Relaxed surfaces of ThNbGe (P4/nmm)

Miller indices refer to the conventional cell with roughly a = 4.1 Å, c = 7.9 Å. A slab's termination, or an adsorbate's site, needn't be the most stable one. Unless it was free, the lattice is the bulk crystal's, which may come from another functional.

A (001) slab (4 Ge, 4 Nb and 4 Th atoms), relaxed in r2SCAN:
12
Lattice="4.0694 0 0 0 4.0694 0 0 0 29.7836" pbc="T T F"
Th 1.017 1.017 7.982
Ge 3.052 3.052 8.904
Nb 3.052 1.017 10.747
Nb 1.017 3.052 10.747
Ge 1.017 1.017 12.635
Th 3.052 3.052 13.706
Th 1.017 1.017 16.077
Ge 3.052 3.052 17.148
Nb 3.052 1.017 19.037
Nb 1.017 3.052 19.037
Ge 1.017 1.017 20.88
Th 3.052 3.052 21.802
